Relaxed structures: Pm-3m LuPd(100) on P-31m CaSb2O6(10-12)

9 cells of LuPd(100) on 2 of CaSb2O6(10-12), with [001] along [10-1-1]; the film is strained by +3.1% and +1.9% in the plane and −2.2% along its normal. The learned potential PET-MAD placed the film on the substrate, for up to three pairs of terminations. DFT then relaxed up to 6 Å on each side of the interface, with the rest of the substrate held and the rest of the film rigid, and the same atoms of each slab alone.

The interface (18 Ca, 36 Lu, 108 O, 36 Pd and 36 Sb atoms), relaxed in r2SCAN+rVV10:
234
Lattice="0 10.3765 0 -10.5058 0 0 0 0 46.08" pbc="T T F"
O -10.041 4.649 6.793
O -4.788 4.649 6.793
O -5.711 1.276 6.961
O -0.458 1.276 6.961
Sb -10.195 2.856 7.564
Sb -4.943 2.856 7.564
O -6.903 6.506 7.57
O -1.65 6.506 7.57
Ca -5.318 9.666 7.985
Ca -0.066 9.666 7.985
O -9.572 7.487 8.121
O -4.319 7.487 8.121
O -8.515 2.406 8.172
O -3.262 2.406 8.172
Sb -5.308 5.731 8.408
Sb -0.055 5.731 8.408
O -5.926 3.854 8.944
O -0.673 3.854 8.944
O -7.265 9.002 8.981
O -2.012 9.002 8.981
Sb -7.906 7.085 9.16
Sb -2.653 7.085 9.16
O -8.887 5.382 9.459
O -3.634 5.382 9.459
O -9.566 0.024 9.886
O -4.313 0.024 9.886
Ca -7.867 3.29 10.085
Ca -2.614 3.29 10.085
O -6.239 6.444 10.069
O -0.987 6.444 10.069
O -6.901 1.064 10.448
O -1.648 1.064 10.448
Sb -7.89 9.729 10.742
Sb -2.637 9.729 10.742
O -8.596 7.878 10.885
O -3.343 7.878 10.885
O -9.808 2.525 11.281
O -4.555 2.525 11.281
Sb -5.262 0.677 11.509
Sb -0.009 0.677 11.509
O -6.225 9.319 11.761
O -0.972 9.319 11.761
O -6.9 4.025 12.083
O -1.647 4.025 12.083
Ca -5.269 7.164 12.157
Ca -0.016 7.164 12.157
O -8.846 0.017 12.377
O -3.593 0.017 12.377
O -9.54 5.055 12.651
O -4.287 5.055 12.651
Sb -5.253 3.338 12.954
Sb 0 3.338 12.954
O -5.947 1.484 13.182
O -0.694 1.484 13.182
O -7.185 6.522 13.456
O -1.933 6.522 13.456
Sb -7.879 4.668 13.684
Sb -2.626 4.668 13.684
O -8.846 2.952 13.987
O -3.593 2.952 13.987
O -9.54 7.99 14.261
O -4.287 7.99 14.261
Ca -7.879 0.809 14.413
Ca -2.626 0.809 14.413
O -6.219 4.005 14.565
O -0.966 4.005 14.565
O -6.913 9.044 14.839
O -1.66 9.044 14.839
Sb -7.879 7.327 15.142
Sb -2.626 7.327 15.142
O -8.573 5.473 15.369
O -3.32 5.473 15.369
O -9.812 0.135 15.643
O -4.559 0.135 15.643
Sb -5.253 8.657 15.871
Sb 0 8.657 15.871
O -6.219 6.94 16.174
O -0.966 6.94 16.174
O -6.913 1.602 16.448
O -1.66 1.602 16.448
Ca -5.253 4.798 16.6
Ca 0 4.798 16.6
O -8.846 7.994 16.752
O -3.593 7.994 16.752
O -9.54 2.656 17.026
O -4.287 2.656 17.026
Sb -5.253 0.939 17.329
Sb 0 0.939 17.329
O -5.947 9.462 17.557
O -0.694 9.462 17.557
O -7.185 4.123 17.831
O -1.933 4.123 17.831
Sb -7.879 2.269 18.058
Sb -2.626 2.269 18.058
O -8.846 0.552 18.362
O -3.593 0.552 18.362
O -9.54 5.591 18.635
O -4.287 5.591 18.635
Ca -7.879 8.787 18.787
Ca -2.626 8.787 18.787
O -6.219 1.606 18.94
O -0.966 1.606 18.94
O -6.913 6.645 19.213
O -1.66 6.645 19.213
Sb -7.879 4.928 19.517
Sb -2.626 4.928 19.517
O -8.573 3.074 19.744
O -3.32 3.074 19.744
O -9.812 8.112 20.018
O -4.559 8.112 20.018
Sb -5.253 6.258 20.246
Sb 0 6.258 20.246
O -6.219 4.541 20.549
O -0.966 4.541 20.549
O -6.815 9.671 20.766
O -1.652 9.607 20.975
Ca -0.056 2.407 21.055
Ca -5.161 2.491 21.106
O -8.843 5.594 21.117
O -3.608 5.552 21.132
O -9.546 0.311 21.456
Sb -10.454 8.885 21.692
Sb -5.206 8.901 21.708
O -4.204 0.283 21.812
O -0.702 7.045 21.895
O -5.951 7.066 21.917
O -7.075 1.817 22.262
Sb -7.817 10.321 22.356
O -8.741 8.577 22.642
O -1.807 1.503 22.718
O -3.579 8.328 22.701
Sb -2.534 10.023 22.745
O -9.564 3.1 23.137
Ca -2.665 6.219 23.166
Ca -7.948 6.428 23.161
O -6.215 9.596 23.247
O -4.407 3.342 23.343
O -0.815 9.27 23.398
O -6.941 4.376 23.733
O -1.702 4.208 23.777
Sb -7.84 2.618 23.93
O -8.363 0.698 24.121
O -9.823 5.785 24.143
Sb -2.652 2.536 24.283
Sb -10.428 4.139 24.708
O -2.9 10.095 24.701
O -4.253 5.766 24.848
Ca -10.437 0.328 24.855
Ca -5.102 0.349 24.865
Sb -5.335 4.159 24.91
O -6.277 2.312 25.21
O -0.741 2.409 25.329
O -8.787 3.178 25.629
Sb -6.172 7.836 25.701
O -3.952 3.701 26.336
Sb -8.928 7.916 26.311
O -0.523 4.654 26.539
O -6.394 4.577 26.584
O -2.34 7.324 26.792
Lu -2.494 9.508 26.883
O -0.741 0.367 26.963
Lu -3.902 5.91 27.013
O -4.283 0.383 27.064
O -7.74 0.635 27.197
Lu -7.454 2.702 27.332
Lu -0.565 2.724 27.527
Lu -0.641 6.397 27.704
Lu -3.956 2.321 27.921
Lu -7.185 6.035 27.894
Lu -6.091 9.919 27.885
Lu -9.517 10.207 28.043
Pd -2.193 4.521 29.378
Pd -8.894 7.901 29.377
Pd -9.106 4.798 29.506
Pd -5.484 7.811 29.527
Pd -5.247 4.824 29.61
Pd -1.964 1.473 29.731
Pd -9.134 1.857 29.716
Pd -1.772 8.562 29.691
Pd -5.771 1.65 29.815
Lu -3.56 6.579 30.946
Lu -3.848 10.025 30.938
Lu -7.307 3.341 31.094
Lu -0.35 3.275 31.121
Lu -0.177 6.665 31.099
Lu -7.327 10.005 31.073
Lu -3.771 3.12 31.188
Lu -7.218 6.61 31.178
Lu -0.217 10.114 31.18
Pd -9.007 1.446 32.763
Pd -5.505 1.446 32.763
Pd -2.003 1.446 32.763
Pd -9.007 4.905 32.763
Pd -5.505 4.905 32.763
Pd -2.003 4.905 32.763
Pd -9.007 8.364 32.763
Pd -5.505 8.364 32.763
Pd -2.003 8.364 32.763
Lu -7.256 3.175 34.422
Lu -3.754 3.175 34.422
Lu -0.252 3.175 34.422
Lu -7.256 6.634 34.422
Lu -3.754 6.634 34.422
Lu -0.252 6.634 34.422
Lu -7.256 10.093 34.422
Lu -3.754 10.093 34.422
Lu -0.252 10.093 34.422
Pd -9.008 1.444 36.059
Pd -5.506 1.444 36.059
Pd -2.004 1.444 36.059
Pd -9.008 4.903 36.059
Pd -5.506 4.903 36.059
Pd -2.004 4.903 36.059
Pd -9.008 8.362 36.059
Pd -5.506 8.362 36.059
Pd -2.004 8.362 36.059
Lu -7.256 3.167 37.782
Lu -3.754 3.167 37.782
Lu -0.252 3.167 37.782
Lu -7.256 6.626 37.782
Lu -3.754 6.626 37.782
Lu -0.252 6.626 37.782
Lu -7.256 10.085 37.782
Lu -3.754 10.085 37.782
Lu -0.252 10.085 37.782
Pd -9.009 1.438 39.12
Pd -5.508 1.438 39.12
Pd -2.006 1.438 39.12
Pd -9.009 4.897 39.12
Pd -5.508 4.897 39.12
Pd -2.006 4.897 39.12
Pd -9.009 8.356 39.12
Pd -5.508 8.356 39.12
Pd -2.006 8.356 39.12

The strained slab of Pm-3m LuPd(100) alone (36 Lu and 36 Pd atoms), relaxed in r2SCAN+rVV10:
72
Lattice="0 10.3765 0 -10.5058 0 0 0 0 25.6" pbc="T T F"
Lu -8.794 9.793 7.175
Lu -5.293 9.793 7.175
Lu -1.791 9.791 7.175
Lu -7.045 2.821 7.271
Lu -3.543 2.807 7.276
Lu -0.04 2.803 7.277
Lu -7.045 6.403 7.278
Lu -3.542 6.39 7.273
Lu -0.041 6.386 7.272
Pd -8.797 4.603 8.675
Pd -5.292 4.605 8.675
Pd -1.791 4.599 8.677
Pd -8.806 7.778 8.949
Pd -1.789 7.775 8.948
Pd -8.784 1.429 8.952
Pd -5.302 1.43 8.951
Pd -1.795 1.427 8.954
Pd -5.286 7.779 8.95
Lu -7.045 9.79 10.352
Lu -3.543 9.792 10.352
Lu -0.041 9.793 10.352
Lu -7.044 2.942 10.55
Lu -3.545 2.938 10.55
Lu -0.04 2.937 10.549
Lu -7.045 6.273 10.549
Lu -3.542 6.269 10.55
Lu -0.042 6.268 10.55
Pd -8.797 1.146 12.134
Pd -5.295 1.146 12.134
Pd -1.793 1.146 12.134
Pd -8.797 4.604 12.134
Pd -5.295 4.604 12.134
Pd -1.793 4.604 12.134
Pd -8.797 8.063 12.134
Pd -5.295 8.063 12.134
Pd -1.793 8.063 12.134
Lu -7.046 2.875 13.793
Lu -3.544 2.875 13.793
Lu -0.042 2.875 13.793
Lu -7.046 6.334 13.793
Lu -3.544 6.334 13.793
Lu -0.042 6.334 13.793
Lu -7.046 9.793 13.793
Lu -3.544 9.793 13.793
Lu -0.042 9.793 13.793
Pd -8.798 1.144 15.43
Pd -5.296 1.144 15.43
Pd -1.794 1.144 15.43
Pd -8.798 4.603 15.43
Pd -5.296 4.603 15.43
Pd -1.794 4.603 15.43
Pd -8.798 8.062 15.43
Pd -5.296 8.062 15.43
Pd -1.794 8.062 15.43
Lu -7.045 2.867 17.153
Lu -3.543 2.867 17.153
Lu -0.041 2.867 17.153
Lu -7.045 6.326 17.153
Lu -3.543 6.326 17.153
Lu -0.041 6.326 17.153
Lu -7.045 9.785 17.153
Lu -3.543 9.785 17.153
Lu -0.041 9.785 17.153
Pd -8.799 1.138 18.491
Pd -5.297 1.138 18.491
Pd -1.795 1.138 18.491
Pd -8.799 4.596 18.491
Pd -5.297 4.596 18.491
Pd -1.795 4.596 18.491
Pd -8.799 8.055 18.491
Pd -5.297 8.055 18.491
Pd -1.795 8.055 18.491
